Relaxed surfaces of AgPd4 (R-3m)

Miller indices refer to the conventional cell with roughly a = 2.8 Å, c = 34.2 Å. A slab's termination, or an adsorbate's site, needn't be the most stable one. Unless it was free, the lattice is the bulk crystal's, which may come from another functional.

A (0001) slab (1 Ag and 4 Pd atoms, net moment 1.5 μB), relaxed in r2SCAN with the first atom held:
5
Lattice="2.7846 0 0 -1.3923 2.4115 0 0 0 23.5012" pbc="T T F"
Pd 0 1.608 11.793
Ag 0 0 7.212
Pd 1.392 0.804 9.534
Pd 0 0 14.026
Pd 1.392 0.804 16.269

A (01-15) slab (5 Ag and 20 Pd atoms, net moment 6.3 μB), relaxed in r2SCAN:
25
Lattice="2.7846 0 0 1.3923 12.122 0 0 0 23.5321" pbc="T T F"
Ag 2.785 9.717 7.049
Pd 1.392 7.194 7.25
Pd 2.785 0.07 7.264
Pd 1.392 2.44 7.275
Pd 2.785 4.809 7.291
Ag 1.392 8.923 9.414
Pd 2.785 1.663 9.533
Pd 1.392 4.054 9.546
Pd 2.785 6.447 9.533
Pd 2.785 11.369 9.478
Pd 1.392 10.58 11.729
Pd 1.392 0.859 11.757
Pd 2.785 3.267 11.775
Pd 1.392 5.668 11.803
Ag 2.785 8.124 11.766
Pd 2.785 0.073 13.986
Pd 1.392 2.463 13.999
Pd 2.785 9.802 13.999
Pd 2.785 4.88 14.054
Ag 1.392 7.325 14.118
Pd 2.785 11.44 16.241
Pd 2.785 1.686 16.257
Pd 1.392 4.057 16.268
Pd 1.392 9.055 16.282
Ag 2.785 6.531 16.483

A (01-12) slab (10 Ag and 40 Pd atoms, net moment 12.6 μB), relaxed in r2SCAN:
50
Lattice="2.7846 0 0 0 23.0975 0 0 0 26.3402" pbc="T T F"
Ag 0 22.96 7.22
Pd 1.392 8.845 7.766
Pd 1.392 20.581 7.839
Pd 0 6.581 8.246
Pd 0 18.282 8.289
Pd 1.392 4.318 8.672
Pd 1.392 15.975 8.675
Pd 0 2.022 9.075
Pd 0 13.662 9.068
Ag 1.392 11.204 9.255
Ag 1.392 22.73 9.64
Pd 0 8.762 10.078
Pd 0 20.328 10.218
Pd 1.392 6.395 10.6
Pd 1.392 17.993 10.645
Pd 0 4.053 11.04
Pd 0 15.655 11.032
Pd 1.392 13.283 11.392
Pd 1.392 1.722 11.503
Ag 0 10.892 11.793
Ag 0 22.417 12.087
Pd 1.392 8.466 12.433
Pd 1.392 20.015 12.587
Pd 0 6.11 12.942
Pd 0 17.662 12.977
Pd 1.392 3.76 13.399
Pd 1.392 15.306 13.363
Pd 0 12.953 13.753
Pd 0 1.404 13.907
Ag 1.392 10.551 14.253
Ag 1.392 22.076 14.547
Pd 0 8.148 14.837
Pd 0 19.685 14.949
Pd 1.392 5.817 15.3
Pd 1.392 17.313 15.308
Pd 0 3.475 15.74
Pd 0 14.975 15.696
Pd 1.392 12.64 16.122
Pd 1.392 1.109 16.262
Ag 0 10.237 16.701
Ag 0 21.763 17.085
Pd 1.392 7.848 17.265
Pd 1.392 19.306 17.272
Pd 0 5.552 17.668
Pd 0 16.992 17.666
Pd 1.392 3.289 18.094
Pd 1.392 14.686 18.051
Pd 0 12.387 18.502
Pd 0 1.025 18.574
Ag 1.392 10.008 19.12

A (01-18) slab (10 Ag and 40 Pd atoms, net moment 12.5 μB), relaxed in r2SCAN:
50
Lattice="2.7846 0 0 0 26.2407 0 0 0 24.91" pbc="T T F"
Ag 0 0.264 7.094
Pd 1.392 2.581 7.698
Pd 1.392 15.632 7.792
Pd 0 4.853 8.129
Pd 0 17.939 8.126
Pd 1.392 20.218 8.535
Pd 1.392 7.139 8.567
Pd 0 9.451 8.935
Pd 0 22.536 8.898
Ag 1.392 11.924 9.098
Ag 1.392 25.003 9.068
Pd 0 1.221 9.695
Pd 0 14.286 9.692
Pd 1.392 3.623 10.209
Pd 1.392 16.707 10.213
Pd 0 19.09 10.631
Pd 0 5.982 10.655
Pd 1.392 21.437 11.043
Pd 1.392 8.328 11.079
Ag 0 23.875 11.325
Ag 0 10.775 11.353
Pd 1.392 0.042 11.735
Pd 1.392 13.18 11.766
Pd 0 2.409 12.22
Pd 0 15.536 12.249
Pd 1.392 4.801 12.69
Pd 1.392 17.915 12.661
Pd 0 20.271 13.144
Pd 0 7.169 13.175
Ag 1.392 9.576 13.585
Ag 1.392 22.677 13.557
Pd 0 25.123 13.831
Pd 0 12.014 13.867
Pd 1.392 1.229 14.255
Pd 1.392 14.361 14.279
Pd 0 3.587 14.701
Pd 0 16.744 14.697
Pd 1.392 5.99 15.215
Pd 1.392 19.165 15.218
Ag 0 8.449 15.842
Ag 0 21.527 15.812
Pd 1.392 10.915 16.012
Pd 1.392 24 15.975
Pd 0 0.072 16.343
Pd 0 13.233 16.375
Pd 1.392 2.358 16.781
Pd 1.392 15.512 16.784
Pd 0 17.819 17.118
Pd 0 4.629 17.212
Ag 1.392 6.947 17.816
